Relaxed structures: In0.5625Ga0.4375As/In0.625Al0.375As on InP(001)

Each layer is strained to the substrate's lattice, and an alloy is one quasirandom cell.

A superlattice of the two layers (Al7As48Ga11In30), relaxed in r2SCAN:
96
Lattice="8.3226 0 0 0 8.3226 0 0 0 35.6072" pbc="T T T"
Ga 4.17 4.182 0.845
In 8.313 4.175 0.817
In 8.308 8.3 0.838
In 4.17 8.308 0.885
As 2.168 4.242 2.259
As 6.157 4.161 2.312
As 2.065 8.23 2.414
As 6.252 0.007 2.468
Ga 2.093 6.181 3.749
Ga 6.23 6.191 3.739
In 2.091 2.129 3.8
Ga 6.229 2.139 3.758
As 8.317 6.137 5.09
As 4.167 6.151 5.11
As 4.281 2.175 5.234
As 8.203 2.185 5.213
Ga 4.201 4.204 6.607
Ga 8.283 4.202 6.603
In 4.202 8.285 6.626
In 8.277 8.284 6.625
As 2.081 4.169 7.905
As 6.244 4.27 8.029
As 2.088 0.01 8.118
As 6.228 8.219 8.242
In 6.23 2.144 9.592
In 2.103 2.156 9.584
In 2.101 6.184 9.578
Ga 6.232 6.181 9.583
As 8.219 6.218 10.997
As 0.006 2.086 11.122
As 4.275 6.123 11.067
As 4.166 2.204 11.193
Ga 4.21 4.206 12.609
In 8.287 4.196 12.623
In 4.203 8.285 12.563
In 8.276 8.272 12.616
As 2.187 4.277 14.002
As 6.147 4.166 14.136
As 2.102 8.201 14.096
As 6.212 0 14.23
In 2.119 2.107 15.473
Ga 6.196 2.112 15.539
Ga 2.127 6.207 15.507
Ga 6.204 6.215 15.538
As 0.014 6.215 16.814
As 8.239 2.101 16.887
As 4.155 6.154 16.943
As 4.237 2.167 17.015
Al 4.168 4.177 18.418
In 8.319 4.18 18.448
In 8.317 8.3 18.402
In 4.166 8.303 18.457
As 2.198 4.161 19.881
As 6.125 4.185 19.875
As 2.065 0 19.998
As 6.258 8.306 19.993
In 2.12 2.117 21.522
In 6.207 2.12 21.472
In 2.121 6.206 21.523
In 6.206 6.207 21.512
As 8.3 2.194 23.022
As 8.31 6.13 23.035
As 4.19 2.08 23.137
As 4.179 6.243 23.152
Al 4.199 0.003 24.481
In 8.272 0.003 24.471
Al 4.196 4.158 24.473
Al 8.281 4.159 24.468
As 2.076 4.159 25.722
As 2.183 0.001 25.836
As 6.239 4.161 25.904
As 6.124 -0.001 26.017
In 2.114 2.118 27.336
Al 6.21 2.112 27.331
In 2.114 6.203 27.337
Al 6.21 6.209 27.333
As 8.222 2.072 28.724
As 8.221 6.249 28.73
As 4.266 2.198 28.831
As 4.267 6.124 28.837
In 4.195 0.003 30.27
In 8.283 0.003 30.318
Al 4.198 4.157 30.305
In 8.288 4.157 30.287
As 2.18 4.158 31.707
As 2.102 0.002 31.82
As 6.142 4.147 31.784
As 6.214 0.013 31.898
In 2.13 6.206 33.347
In 2.128 2.116 33.356
In 6.198 2.117 33.423
In 6.2 6.205 33.373
As 0.02 2.08 34.893
As 0.003 6.235 34.854
As 4.142 2.173 35.037
As 4.166 6.154 34.998
